Relaxed structures from a DFT study of an O vacancy holding one H in amorphous InGaZnO4 (cooled at 3 K/ps)

They can include metastable forms and reference structures, such as a clean host or a free molecule. Learned potentials proposed many of the starting structures, and made any amorphous part.

A periodic cell (Ga24HIn24O95Zn24, charge -1), relaxed in r2SCAN:
168
Lattice="12.7568 0 0 0 12.7568 0 0 0 12.7568" pbc="T T T"
O 9.685 1.15 0.14
Zn 2.494 10.618 0.094
O 12.412 8.279 0.247
O 5.244 3.912 0.291
O 2.568 8.592 0.426
Ga 8.654 9.015 0.405
O 4.828 10.36 0.352
O 9.878 10.519 0.441
O 1.62 5.373 0.626
O 5.272 7.35 0.599
O 5.235 0.786 0.733
O 9.568 7.486 0.821
Zn 12.54 4.698 0.983
Ga 4.277 8.754 1.108
Zn 5.354 5.578 1.244
In 11.893 10.074 1.204
In 6.289 11.656 1.257
O 11.787 2.955 1.428
O 2.504 2.345 1.46
Zn 5.965 2.533 1.452
Ga 8.634 4.489 1.52
In 1.113 7.394 1.477
Zn 12.639 0.933 1.721
O 2.408 11.821 1.738
O 7.188 5.561 1.898
O 7.684 9.746 1.867
Zn 9.045 1.299 1.959
O 7.819 2.847 1.992
Zn 2.543 4.304 2.042
O 11.529 12.047 2.248
O 12.169 6.09 2.306
In 3.66 0.763 2.45
O 7.937 12.494 2.374
In 9.371 10.983 2.648
O 0.581 9.234 2.682
In 10.271 6.957 2.847
O 4.178 5.232 2.855
O 3.843 9.015 2.942
O 10.655 9.257 2.881
O 5.115 12.031 3.043
O 4.986 2.34 3.135
O 9.641 4.785 3.1
O 2.064 6.801 3.27
In 2.005 10.573 3.347
In 11.212 3.276 3.432
O 12.713 1.365 3.596
O 1.35 3.883 3.566
Ga 7.129 6.094 3.647
Zn 7.202 8.803 3.557
Ga 3.889 7.144 3.666
O 9.722 1.864 3.759
O 5.787 7.365 3.753
O 8.474 7.345 3.885
Ga 4.814 3.903 4.017
Zn 6.766 12.465 4.034
Zn 7.993 2.977 4.08
Ga 12.069 9.278 4.133
Zn 4.836 10.341 4.083
Ga 11.773 12.463 4.159
In 0.53 5.731 4.296
O 2.7 0.955 4.44
Ga 1.389 2.291 4.482
O 6.589 4.449 4.481
O 6.73 10.46 4.528
O 9.964 11.728 4.524
O 11.944 7.376 4.596
O 0.162 11.004 4.569
O 7.381 1.254 4.989
O 11.808 4.382 5.049
O 3.15 10.654 5.094
O 3.628 3.92 5.444
O 3.663 7.114 5.516
In 9.373 0.775 5.675
O 11.454 0.649 5.8
O 11.155 9.448 5.805
O 8.739 3.521 6.144
Zn 10.325 4.784 6.135
In 3.023 12.509 6.2
O 1.015 2.483 6.31
Ga 3.114 5.526 6.258
O 9.755 6.594 6.334
Ga 11.214 7.672 6.28
Zn 9.667 10.614 6.318
Zn 6.255 1.151 6.519
Zn 6.908 4.403 6.498
O 1.29 5.67 6.489
O 5.199 12.239 6.472
O 1.071 8.831 6.582
O 5.169 9.043 6.736
In 6.636 10.465 6.685
O 8.228 11.993 6.747
O 6.959 6.281 6.806
In 3.112 9.153 6.769
O 8.329 9.219 6.756
Zn 5.284 7.169 6.881
In 12.734 10.552 6.919
Ga 0.003 1.066 6.989
O 1.079 12.329 6.951
Zn 3.793 2.803 7.07
Ga 8.317 7.442 7.064
O 5.777 2.96 7.169
Zn 0.711 4.02 7.533
O 4.344 5.591 7.63
O 10.929 11.259 7.771
O 9.715 1.343 7.919
Ga 9.243 3.123 7.911
O 3.429 1.073 7.962
O 11.714 7.537 8.014
O 10.741 4.143 8.067
O 3.207 10.959 8.108
In 0.951 7.151 8.208
O 2.897 7.823 8.397
O 6.535 0.895 8.526
O 2.613 3.644 8.454
In 4.865 12.246 8.642
O 12.577 1.63 8.721
In 8.229 12.408 8.791
O 6.631 10.802 8.946
Ga 6.324 2.671 9.035
O 7.877 3.757 8.962
O 8.483 7.524 8.957
Ga 3.815 4.892 9.226
O 0.272 5.065 9.16
O 0.296 10.3 9.194
Ga 10.873 1.257 9.524
In 2.044 1.879 9.549
Zn 10.465 7.514 9.486
Ga 11.075 10.694 9.5
Ga 1.982 11.043 9.466
Zn 8.099 5.646 9.668
Zn 8.109 9.284 9.702
O 5.193 3.884 9.845
Ga 11.374 4.496 9.854
O 9.188 10.89 9.936
O 1.584 12.668 10.239
O 9.053 0.826 10.324
O 10.003 5.777 10.299
O 1.1 7.353 10.427
O 11.024 9.086 10.446
In 3.214 7.983 10.47
O 10.881 2.81 10.595
O 5.172 8.546 10.562
O 11.366 12.377 10.562
O 3.288 5.833 10.674
O 4.742 12.133 10.695
O 2.422 9.96 10.911
O 6.38 2.055 11.03
O 1.296 3.206 11.136
In 1.271 5.321 11.193
O 6.929 5.67 11.18
In 0.252 9.063 11.174
In 5.875 10.405 11.159
O 3.37 1.698 11.323
Zn 8.417 2.156 11.548
Ga 6.134 4.009 11.484
Ga 0.236 12.459 11.454
O 7.636 8.879 11.629
Ga 4.999 0.94 11.656
Zn 6.263 7.377 11.68
In 9.295 12.043 11.829
O 11.96 5.055 11.856
H 8.021 3.629 11.973
O 7.234 11.734 12.142
Zn 11.267 2.361 12.423
In 9.984 5.72 12.429
O 0.374 10.912 12.419
Ga 2.032 2.211 12.482
O 0.352 1.122 12.62

A periodic cell (Ga24HIn24O95Zn24, charge -1), relaxed in HSE06:
168
Lattice="12.7568 0 0 0 12.7568 0 0 0 12.7568" pbc="T T T"
O 9.677 1.144 0.133
Zn 2.454 10.608 0.119
O 12.441 8.298 0.248
O 5.248 3.922 0.278
Ga 8.664 9.017 0.408
O 4.861 10.359 0.371
O 9.888 10.521 0.431
O 2.568 8.615 0.467
O 1.611 5.386 0.625
O 5.252 7.353 0.599
O 5.237 0.787 0.727
O 9.58 7.481 0.798
Zn 12.53 4.713 0.985
Ga 4.282 8.766 1.12
Zn 5.346 5.582 1.244
In 11.897 10.072 1.202
In 6.292 11.675 1.254
Zn 5.952 2.543 1.445
O 11.78 2.962 1.435
O 2.512 2.338 1.454
Ga 8.626 4.483 1.507
In 1.12 7.403 1.486
Zn 12.624 0.939 1.723
O 2.419 11.818 1.771
O 7.186 5.554 1.884
O 7.719 9.74 1.881
Zn 9.03 1.297 1.956
O 7.816 2.846 1.986
Zn 2.534 4.305 2.042
O 11.525 12.039 2.248
O 12.168 6.11 2.306
O 7.947 12.476 2.37
In 3.664 0.768 2.464
In 9.388 10.979 2.635
O 0.584 9.244 2.685
In 10.266 6.955 2.816
O 4.175 5.235 2.856
O 10.664 9.254 2.868
O 3.855 9.011 2.954
O 5.129 12.049 3.037
O 4.977 2.353 3.129
O 9.647 4.79 3.065
O 2.064 6.798 3.271
In 11.185 3.283 3.424
In 1.992 10.579 3.365
O 12.708 1.358 3.599
O 1.357 3.887 3.575
Ga 7.131 6.09 3.625
Zn 7.209 8.797 3.563
Ga 3.892 7.149 3.671
O 5.794 7.355 3.746
O 9.719 1.865 3.761
O 8.484 7.327 3.86
Ga 4.812 3.912 4.016
Zn 6.791 12.441 4.034
Zn 7.984 2.962 4.085
Ga 12.066 9.274 4.127
Zn 4.824 10.365 4.076
Ga 11.77 12.457 4.157
In 0.524 5.731 4.283
O 2.702 0.968 4.449
Ga 1.376 2.29 4.48
O 6.591 4.454 4.474
O 6.714 10.451 4.54
O 9.959 11.721 4.514
O 11.964 7.382 4.601
O 0.155 11 4.561
O 7.395 1.234 5.001
O 11.792 4.397 5.016
O 3.142 10.671 5.097
O 3.645 3.931 5.451
O 3.674 7.112 5.515
In 9.377 0.751 5.674
O 11.447 0.634 5.8
O 11.165 9.446 5.801
O 8.736 3.534 6.145
Zn 10.328 4.789 6.141
In 3.021 12.52 6.203
O 0.99 2.485 6.302
Ga 3.115 5.532 6.253
O 9.759 6.605 6.337
Ga 11.22 7.673 6.271
Zn 9.665 10.596 6.322
Zn 6.266 1.137 6.529
Zn 6.91 4.411 6.492
O 1.295 5.674 6.491
O 5.193 12.232 6.486
O 1.088 8.858 6.603
O 8.312 9.209 6.731
In 6.632 10.457 6.692
O 5.16 9.049 6.762
In 3.117 9.179 6.786
O 8.23 11.985 6.76
O 6.955 6.284 6.853
Zn 5.274 7.17 6.898
In 12.735 10.556 6.92
O 1.076 12.328 6.927
Ga -0.001 1.062 6.983
Zn 3.805 2.81 7.078
Ga 8.32 7.441 7.072
O 5.786 2.952 7.17
Zn 0.732 4.024 7.538
O 4.318 5.592 7.641
O 10.935 11.233 7.769
O 9.713 1.344 7.914
Ga 9.238 3.118 7.903
O 3.427 1.067 7.959
O 11.733 7.519 7.996
O 10.732 4.138 8.065
O 3.203 10.967 8.127
In 0.96 7.156 8.2
O 2.893 7.831 8.391
O 6.533 0.89 8.535
O 2.612 3.625 8.463
In 4.866 12.243 8.642
O 12.576 1.611 8.716
In 8.219 12.397 8.796
O 6.634 10.803 8.947
Ga 6.327 2.67 9.031
O 7.88 3.748 8.961
O 8.507 7.537 8.957
Ga 3.806 4.88 9.23
O 0.267 5.059 9.169
O 0.296 10.316 9.201
Ga 10.87 1.256 9.517
Zn 10.486 7.508 9.472
Ga 11.081 10.698 9.504
Ga 1.98 11.042 9.482
In 2.049 1.87 9.555
Zn 8.105 5.648 9.67
Zn 8.113 9.285 9.725
O 5.19 3.879 9.84
Ga 11.371 4.486 9.846
O 9.195 10.893 9.939
O 1.58 12.669 10.245
O 9.053 0.812 10.315
O 10.011 5.773 10.299
O 1.101 7.357 10.418
In 3.212 7.983 10.445
O 11.041 9.085 10.433
O 10.884 2.804 10.588
O 5.155 8.563 10.582
O 11.366 12.381 10.559
O 3.266 5.839 10.657
O 4.763 12.134 10.69
O 2.407 9.944 10.917
O 6.37 2.058 11.026
O 1.322 3.21 11.138
In 1.261 5.323 11.192
O 6.915 5.678 11.162
In 0.255 9.061 11.169
In 5.87 10.408 11.176
O 3.361 1.674 11.323
Zn 8.403 2.142 11.536
Ga 6.133 4.017 11.473
Ga 0.229 12.464 11.452
O 7.631 8.883 11.642
Ga 4.997 0.939 11.654
Zn 6.253 7.385 11.689
In 9.29 12.041 11.825
O 11.957 5.053 11.858
H 8.014 3.636 11.96
O 7.241 11.724 12.15
Zn 11.255 2.358 12.425
In 9.983 5.71 12.417
O 0.369 10.921 12.42
Ga 2.034 2.203 12.482
O 0.35 1.123 12.62

A periodic cell (Ga24HIn24O95Zn24, charge +1), relaxed in r2SCAN:
168
Lattice="12.7568 0 0 0 12.7568 0 0 0 12.7568" pbc="T T T"
O 12.374 8.272 0.14
Zn 2.557 10.676 0.077
O 9.759 1.124 0.233
O 4.787 10.349 0.313
O 4.96 3.901 0.356
O 2.511 8.628 0.395
Ga 8.597 9.058 0.365
O 9.858 10.51 0.408
O 5.176 7.329 0.527
O 1.656 5.383 0.617
O 9.497 7.451 0.635
O 5.171 0.746 0.734
Zn 12.524 4.722 0.914
Ga 8.484 4.136 1.115
Ga 4.226 8.753 1.091
In 11.885 10.156 1.174
Zn 5.235 5.592 1.258
In 6.241 11.644 1.264
Zn 5.824 2.494 1.45
O 11.937 2.958 1.379
O 2.467 2.289 1.467
In 1.141 7.394 1.469
O 7.163 5.408 1.621
Zn 12.738 0.923 1.727
O 2.382 11.813 1.747
O 7.646 9.682 1.85
Zn 9.013 1.209 2.003
O 7.657 2.658 2.014
Zn 2.5 4.243 2.027
O 12.186 6.171 2.18
O 11.549 12.044 2.231
O 9.715 4.707 2.432
O 7.907 12.413 2.39
In 3.607 0.721 2.5
In 10.227 6.842 2.63
O 0.551 9.245 2.582
In 9.329 10.909 2.665
O 10.629 9.207 2.77
O 4.125 5.196 2.861
O 3.837 8.992 2.925
O 5.094 11.99 3.058
O 4.924 2.289 3.169
In 11.128 3.279 3.284
O 2.047 6.818 3.271
In 1.988 10.541 3.343
Ga 7.135 5.968 3.383
Zn 7.177 8.705 3.53
O 12.647 1.36 3.602
O 1.337 3.878 3.584
Ga 3.882 7.113 3.631
O 5.797 7.255 3.57
O 8.478 7.194 3.71
O 9.654 1.903 3.773
Zn 7.815 2.819 3.995
Ga 4.775 3.871 4.008
Ga 12.025 9.246 4.042
Zn 4.837 10.298 4.099
Zn 6.751 12.395 4.053
Ga 11.753 12.44 4.143
In 0.504 5.722 4.258
O 6.6 4.399 4.366
O 2.623 0.936 4.465
Ga 1.313 2.282 4.498
O 11.961 7.378 4.53
O 6.746 10.376 4.529
O 0.145 10.961 4.539
O 9.936 11.731 4.499
O 11.636 4.477 4.859
O 7.357 1.184 5.011
O 3.145 10.654 5.083
O 3.628 3.892 5.45
O 3.676 7.11 5.473
In 9.373 0.79 5.684
O 11.09 9.445 5.701
O 11.439 0.548 5.844
O 8.747 3.489 6.218
Zn 10.317 4.769 6.161
Ga 3.089 5.521 6.194
Ga 11.169 7.669 6.164
In 3.002 12.502 6.207
O 0.897 2.496 6.311
O 9.72 6.592 6.346
Zn 9.647 10.614 6.327
Zn 6.948 4.407 6.386
O 1.265 5.656 6.444
O 5.22 12.247 6.494
Zn 6.281 1.155 6.573
O 1.087 8.857 6.614
O 6.921 6.274 6.699
O 5.176 9.05 6.708
In 6.64 10.485 6.698
Zn 5.261 7.168 6.824
In 3.121 9.168 6.757
In 12.687 10.535 6.849
O 8.246 12.014 6.804
O 8.322 9.222 6.869
Ga 12.73 1.042 7.029
Ga 8.249 7.423 7.039
O 1.062 12.3 7.011
Zn 3.856 2.815 7.078
O 5.854 2.988 7.184
Zn 0.7 4.022 7.545
O 4.339 5.576 7.551
O 10.917 11.116 7.802
O 3.43 1.09 7.941
O 11.741 7.597 7.883
O 9.745 1.352 7.992
Ga 9.287 3.14 7.972
O 10.768 4.192 8.105
O 3.226 10.974 8.093
In 0.952 7.141 8.163
O 2.92 7.772 8.343
O 2.606 3.649 8.426
O 6.549 0.945 8.622
In 4.867 12.293 8.639
O 12.583 1.629 8.763
In 8.273 12.467 8.855
Ga 6.42 2.743 9.043
O 8.379 7.476 8.956
O 6.657 10.833 8.971
O 7.979 3.783 9.117
Ga 3.778 4.934 9.132
O 0.314 5.109 9.157
Zn 10.375 7.548 9.153
O 0.271 10.33 9.283
Ga 1.981 11.101 9.419
In 2.042 1.904 9.538
Ga 10.877 1.304 9.602
Zn 8.039 9.321 9.602
Ga 11.066 10.643 9.558
O 5.197 3.944 9.754
Zn 8.235 5.628 9.764
Ga 11.413 4.569 9.907
O 9.213 10.877 9.986
O 10.107 5.939 10.292
O 1.636 12.697 10.263
O 9.032 0.939 10.431
O 1.161 7.37 10.417
In 3.257 8.001 10.388
O 5.207 8.566 10.47
O 11.054 8.881 10.484
O 11.356 12.382 10.577
O 10.918 2.882 10.653
O 3.399 5.834 10.659
O 4.769 12.19 10.689
O 2.495 10.004 10.858
O 1.305 3.216 11.148
In 0.421 9.149 11.121
In 5.868 10.44 11.129
O 6.462 2.235 11.192
In 1.385 5.324 11.187
O 3.47 1.826 11.286
O 6.895 5.564 11.351
Ga 0.244 12.464 11.429
Ga 5.679 3.95 11.499
O 7.616 8.877 11.575
Ga 5.053 0.963 11.665
Zn 6.22 7.479 11.687
Zn 8.547 2.411 11.768
O 12.061 5.272 11.808
In 9.267 12.11 11.867
In 10.929 7.036 11.971
H 7.477 5.474 12.134
O 7.212 11.726 12.165
O 0.4 10.906 12.399
Ga 2.072 2.196 12.467
Zn 11.304 2.321 12.454
O 0.406 1.096 12.608

A periodic cell (Ga24HIn24O95Zn24, charge +1), relaxed in HSE06:
168
Lattice="12.7568 0 0 0 12.7568 0 0 0 12.7568" pbc="T T T"
O 12.384 8.276 0.136
Zn 2.54 10.668 0.104
O 9.754 1.111 0.229
O 4.982 3.906 0.334
O 4.803 10.348 0.329
O 2.505 8.642 0.431
Ga 8.607 9.069 0.36
O 9.871 10.513 0.396
O 5.162 7.332 0.535
O 1.636 5.395 0.62
O 9.512 7.46 0.601
O 5.174 0.747 0.722
Zn 12.501 4.742 0.914
Ga 8.46 4.125 1.105
Ga 4.225 8.759 1.101
In 11.891 10.148 1.171
Zn 5.231 5.589 1.254
In 6.237 11.664 1.258
Zn 5.808 2.496 1.448
O 11.929 2.965 1.386
O 2.478 2.289 1.463
In 1.139 7.399 1.48
O 7.159 5.404 1.622
Zn 12.716 0.921 1.727
O 2.394 11.812 1.782
O 7.686 9.673 1.863
Zn 8.994 1.208 1.998
O 7.646 2.656 2.022
Zn 2.485 4.248 2.033
O 12.169 6.194 2.188
O 11.544 12.027 2.23
O 9.72 4.706 2.38
O 7.914 12.393 2.381
In 3.604 0.728 2.516
In 10.201 6.832 2.577
O 0.555 9.254 2.582
In 9.351 10.909 2.647
O 10.638 9.201 2.756
O 4.125 5.196 2.86
O 3.842 8.986 2.934
O 5.103 12.008 3.048
O 4.911 2.299 3.167
In 11.099 3.292 3.271
O 2.048 6.803 3.265
Ga 7.126 5.964 3.377
In 1.974 10.545 3.357
Zn 7.182 8.699 3.529
O 12.647 1.343 3.604
O 1.336 3.879 3.598
Ga 3.882 7.114 3.635
O 5.8 7.25 3.569
O 8.485 7.172 3.687
O 9.655 1.905 3.77
Zn 7.804 2.805 4.001
Ga 4.771 3.878 4.008
Ga 12.023 9.236 4.032
Zn 6.774 12.368 4.048
Zn 4.82 10.321 4.088
Ga 11.75 12.433 4.14
In 0.501 5.719 4.253
O 6.597 4.4 4.366
O 2.627 0.949 4.477
Ga 1.299 2.278 4.498
O 6.722 10.366 4.539
O 0.137 10.954 4.532
O 9.932 11.727 4.485
O 12.025 7.394 4.562
O 11.614 4.494 4.825
O 7.371 1.163 5.017
O 3.134 10.668 5.086
O 3.641 3.905 5.457
O 3.687 7.103 5.472
In 9.376 0.764 5.672
O 11.094 9.442 5.691
O 11.429 0.536 5.844
O 8.744 3.504 6.221
Zn 10.316 4.776 6.161
Ga 3.092 5.526 6.196
Ga 11.186 7.673 6.161
In 2.997 12.511 6.212
O 0.871 2.5 6.303
O 9.731 6.607 6.342
Zn 9.646 10.596 6.334
Zn 6.947 4.413 6.388
O 1.274 5.659 6.45
O 5.216 12.239 6.508
Zn 6.292 1.139 6.579
O 6.919 6.278 6.735
O 1.104 8.892 6.654
O 5.165 9.057 6.749
In 6.633 10.478 6.703
Zn 5.253 7.17 6.841
In 3.125 9.196 6.781
O 8.301 9.214 6.822
In 12.688 10.546 6.828
O 8.252 12.008 6.814
Ga 12.723 1.042 7.023
Ga 8.257 7.425 7.034
O 1.054 12.305 6.983
Zn 3.858 2.818 7.083
O 5.856 2.978 7.182
Zn 0.717 4.028 7.548
O 4.318 5.577 7.568
O 10.932 11.08 7.801
O 3.428 1.084 7.938
O 11.761 7.578 7.872
O 9.744 1.354 7.996
Ga 9.285 3.136 7.965
O 10.762 4.188 8.103
O 3.218 10.988 8.111
In 0.962 7.145 8.163
O 2.917 7.779 8.339
O 2.607 3.631 8.439
O 6.551 0.942 8.621
In 4.866 12.294 8.637
O 12.585 1.616 8.76
O 8.405 7.494 8.945
In 8.267 12.461 8.857
Ga 6.418 2.742 9.033
O 6.665 10.832 8.977
O 7.975 3.782 9.104
Ga 3.772 4.918 9.143
Zn 10.397 7.545 9.143
O 0.313 5.108 9.166
O 0.269 10.348 9.324
Ga 1.983 11.099 9.443
In 2.04 1.897 9.547
Ga 10.878 1.305 9.599
Zn 8.041 9.326 9.627
Ga 11.079 10.648 9.563
O 5.2 3.941 9.757
Zn 8.25 5.634 9.752
Ga 11.413 4.565 9.9
O 9.226 10.882 9.983
O 10.12 5.941 10.286
O 1.63 12.699 10.268
O 9.031 0.924 10.426
O 1.164 7.379 10.414
In 3.256 7.999 10.368
O 5.191 8.579 10.495
O 11.065 8.873 10.484
O 10.923 2.879 10.649
O 3.373 5.84 10.644
O 11.358 12.39 10.576
O 4.791 12.193 10.679
O 2.495 9.991 10.867
In 0.43 9.15 11.126
In 5.859 10.443 11.14
O 6.451 2.223 11.176
O 1.321 3.223 11.152
In 1.375 5.329 11.191
O 3.449 1.8 11.288
O 6.906 5.575 11.336
Ga 0.239 12.462 11.43
Ga 5.719 3.949 11.49
O 7.612 8.878 11.585
Ga 5.04 0.967 11.659
Zn 6.211 7.487 11.703
Zn 8.539 2.401 11.754
O 12.058 5.288 11.807
In 10.945 7.053 11.948
In 9.263 12.107 11.862
H 7.492 5.479 12.11
O 7.223 11.698 12.176
O 0.401 10.909 12.405
Ga 2.065 2.193 12.47
Zn 11.291 2.316 12.46
O 0.401 1.094 12.609

A periodic cell (Ga24HIn24O95Zn24, charge +1), relaxed in r2SCAN:
168
Lattice="12.7568 0 0 0 12.7568 0 0 0 12.7568" pbc="T T T"
O 12.154 8.081 0.145
Zn 2.517 10.641 0.066
O 9.822 1.028 0.184
Ga 8.405 9.291 0.249
O 4.996 3.975 0.332
O 4.763 10.372 0.295
O 2.483 8.579 0.413
O 9.825 10.521 0.379
O 5.283 7.396 0.538
O 5.25 0.786 0.721
O 1.665 5.373 0.675
O 9.08 7.604 0.669
O 7.913 2.813 0.994
Zn 12.706 4.509 1.049
H 8.36 7.036 1.018
Ga 4.226 8.756 1.055
Zn 5.365 5.642 1.229
In 11.778 10.016 1.156
Ga 8.762 4.533 1.253
In 6.247 11.653 1.259
Zn 5.974 2.59 1.355
O 11.809 2.874 1.434
In 1.024 7.368 1.446
O 2.514 2.329 1.462
Zn 12.627 0.844 1.692
O 2.398 11.813 1.715
O 7.255 5.548 1.765
O 7.556 9.838 1.832
Zn 8.996 1.351 1.929
Zn 2.638 4.269 2.024
O 11.917 6.057 2.071
O 11.498 12.049 2.252
In 3.68 0.756 2.434
O 7.899 12.556 2.377
O 0.511 9.217 2.566
In 9.329 11.044 2.648
O 10.579 9.351 2.825
O 4.205 5.237 2.872
O 3.834 9.003 2.907
O 5.071 2.345 3.053
O 9.414 4.438 3.087
O 5.105 12.024 3.066
O 2.037 6.814 3.224
In 1.996 10.505 3.282
In 11.274 3.116 3.445
O 1.3 3.888 3.53
Ga 7.119 6.041 3.549
In 10.361 6.371 3.527
Zn 7.23 8.78 3.496
O 12.727 1.361 3.585
Ga 3.894 7.139 3.612
O 9.679 1.818 3.717
O 5.812 7.348 3.658
O 8.498 7.249 3.767
Ga 4.868 3.868 3.996
Ga 11.978 9.307 4.036
Zn 6.742 12.54 4.034
Zn 4.852 10.314 4.107
Ga 11.755 12.442 4.148
Zn 8.238 3.143 4.303
O 2.753 1.006 4.431
O 6.635 4.426 4.432
In 0.685 5.73 4.39
Ga 1.418 2.29 4.462
O 6.774 10.439 4.519
O 0.156 10.971 4.519
O 12.044 7.391 4.559
O 9.951 11.712 4.554
O 11.559 4.717 4.763
O 7.409 1.32 5.018
O 3.117 10.631 5.059
O 3.666 3.884 5.416
O 3.66 7.093 5.458
In 9.356 0.718 5.688
O 11.429 0.71 5.753
O 11.138 9.449 5.758
O 0.878 2.568 6.236
O 8.799 3.639 6.231
Ga 3.179 5.5 6.24
O 9.849 6.672 6.15
In 3.037 12.497 6.154
Ga 11.363 7.727 6.293
Zn 10.467 4.834 6.357
Zn 9.658 10.599 6.352
Zn 6.903 4.481 6.499
O 1.337 5.624 6.478
O 5.212 12.283 6.452
Zn 6.289 1.184 6.551
O 7.021 6.365 6.574
O 1.02 8.783 6.595
O 5.135 9.084 6.619
Zn 5.344 7.219 6.718
In 6.636 10.483 6.67
In 3.075 9.128 6.752
In 0.004 10.575 6.845
O 8.212 12.01 6.782
O 1.074 12.372 6.867
Ga 12.736 1.092 6.964
O 8.343 9.238 7.01
Zn 3.871 2.791 7.064
Ga 8.408 7.406 7.064
O 5.851 3.013 7.183
Zn 0.761 3.984 7.616
O 4.453 5.614 7.564
O 10.971 11.294 7.699
O 3.416 1.084 7.932
O 9.721 1.382 7.959
Ga 9.248 3.161 7.998
O 11.708 7.441 8.031
O 3.194 10.959 8.076
O 10.727 4.227 8.19
In 0.948 7.098 8.259
O 2.635 3.665 8.386
O 2.889 7.768 8.368
O 6.504 0.958 8.6
In 4.848 12.27 8.616
O 12.595 1.673 8.696
In 8.207 12.481 8.822
O 6.595 10.837 8.904
O 8.515 7.399 8.955
Ga 6.388 2.745 9.062
O 7.919 3.812 9.076
Ga 3.815 4.947 9.127
O 0.296 10.306 9.145
O 0.324 5.076 9.193
Ga 11.087 10.727 9.428
Ga 1.97 11.051 9.436
Ga 10.886 1.317 9.546
In 2.082 1.877 9.538
Zn 10.456 7.532 9.514
Zn 8.091 9.308 9.45
O 5.059 3.79 9.792
O 9.193 10.915 9.849
Ga 11.43 4.566 10.009
Zn 8.263 5.619 9.967
O 1.591 12.665 10.241
O 9.001 0.908 10.389
In 3.198 8.005 10.444
O 11.025 9.133 10.403
O 10.145 5.894 10.538
O 1.133 7.343 10.475
O 5.133 8.556 10.49
O 11.367 12.404 10.517
O 10.921 2.844 10.627
O 3.376 5.83 10.647
O 4.823 12.194 10.675
O 2.394 9.98 10.899
O 1.356 3.175 11.129
In 0.232 9.056 11.14
In 5.871 10.413 11.099
O 6.447 2.258 11.191
In 1.396 5.284 11.222
O 3.428 1.711 11.306
O 6.846 5.572 11.264
O 7.546 8.943 11.427
Ga 0.23 12.422 11.441
Ga 5.753 4.103 11.471
Zn 6.233 7.375 11.567
Ga 5.051 0.975 11.655
In 9.351 12.041 11.755
Zn 8.277 1.969 11.901
O 12.145 5.002 11.896
O 7.287 11.662 12.177
Zn 11.263 2.327 12.426
O 0.282 10.838 12.398
Ga 2.066 2.149 12.475
O 0.409 1.066 12.614
In 10.651 6.265 12.737
